Relaxed point defects in HfZr5N5 (C2/m)

Each is one defect in a periodic cell, named by the atoms that it adds and removes. Nearby atoms may have rearranged, and its site needn't be the most stable one. Unless it was free, the lattice is the bulk crystal's, which may come from another functional.

One interstitial H atom (HHf2N10Zr10), relaxed in r2SCAN with the lattice free:
23
Lattice="-5.1179 2.2992 -0.0087 -3.0717 -2.3019 -6.1101 -0.0014 -9.1999 -0.0022" pbc="T T T"
N -3.126 -9.276 -6.076
Hf -3.13 -6.976 -6.06
Hf -3.129 -2.376 -6.058
N -3.134 -4.676 -6.043
Zr -5.196 -9.276 -5.058
N -5.142 -6.97 -5.075
Zr -5.203 -4.674 -5.076
N -5.142 -2.38 -5.075
N -2.135 -6.967 -4.069
N -2.141 -2.382 -4.071
Zr -2.051 -9.27 -4.021
Zr -2.028 -4.679 -4.027
Zr -4.162 -6.984 -3.012
Zr -4.143 -2.368 -3.006
H -4.152 -0.076 -3.008
Zr -1.16 -6.971 -1.982
Zr -1.137 -2.38 -1.988
N -1.047 -9.269 -1.938
N -1.053 -4.684 -1.94
Zr -3.11 -0.075 -0.96
N -3.164 -6.971 -0.942
Zr -3.103 -4.677 -0.941
N -3.163 -2.381 -0.943

One interstitial Cl atom (ClHf6N30Zr30), relaxed in r2SCAN with the lattice free:
67
Lattice="-3.0873 -6.9044 -6.1702 6.1745 0 12.3405 -10.2933 0 -0.0168" pbc="T T T"
Zr -7.121 -6.868 -4.195
Zr -9.246 -4.589 -3.151
Zr -1.087 -6.889 -2.133
N -11.258 -4.575 -2.067
Zr -6.235 -4.639 -2.13
Zr -8.002 -2.312 -1.152
N -8.254 -4.599 -1.068
N -3.121 -2.312 -1.061
Zr -3.025 -4.623 -1.05
Hf -5.131 -6.893 -0.062
Hf -10.267 -4.879 -0.09
N -5.126 -4.617 -0.079
Cl -10.274 -2.312 -0.079
Hf -5.135 -2.312 -0.079
Zr -7.222 -4.62 0.917
N -1.994 -4.593 0.935
N -7.128 -2.312 0.927
Zr -7.222 -0.003 0.917
N -1.994 -0.03 0.935
Zr -2.247 -2.312 1.052
N -9.288 -4.581 1.907
N -9.288 -0.043 1.907
Zr -4.034 -4.66 1.975
N -4.168 -2.312 1.968
Zr -9.067 -2.312 2.161
Zr -1.005 -4.553 2.998
Zr -6.128 -2.312 3.006
N -0.994 -2.312 3.012
Zr -1.005 -0.07 2.998
Zr -3.147 -6.889 4.04
Zr 2 -4.638 4.037
Zr -3.114 -2.312 4.047
N -3.024 -4.591 4.087
N -8.188 -2.312 4.126
N -3.024 -0.033 4.087
Zr -5.078 -4.611 5.076
N -0.032 -4.593 5.092
N -5.166 -2.312 5.087
Zr 0.009 -2.312 5.095
Zr -5.078 -0.013 5.076
N -0.032 -0.031 5.092
Hf -7.18 -6.649 6.081
Hf -2.044 -4.634 6.108
N -7.181 -4.544 6.093
Hf -7.187 -2.312 6.09
N -2.042 -2.312 6.097
N -7.181 -0.079 6.093
Zr -4.126 -2.312 7.05
N -4.049 -4.604 7.081
Zr 0.998 -4.613 7.104
N 1.079 -2.312 7.11
N -4.049 -0.019 7.081
Zr 0.998 -0.01 7.104
N -6.207 -2.312 8.048
N -1.052 -4.588 8.101
Zr -0.919 -2.312 8.134
N -1.052 -0.035 8.101
Zr -6.054 -4.619 8.164
Zr -6.054 -0.004 8.164
Zr 2.066 -2.312 9.187
Zr -3.072 -0.035 9.19
Zr 4.976 -2.312 10.05
N 0.108 -2.312 10.227
N -5.084 -0.048 10.273
N -2.079 -0.025 11.273
Zr 3.15 0 11.291
N 1.049 -0.006 12.261
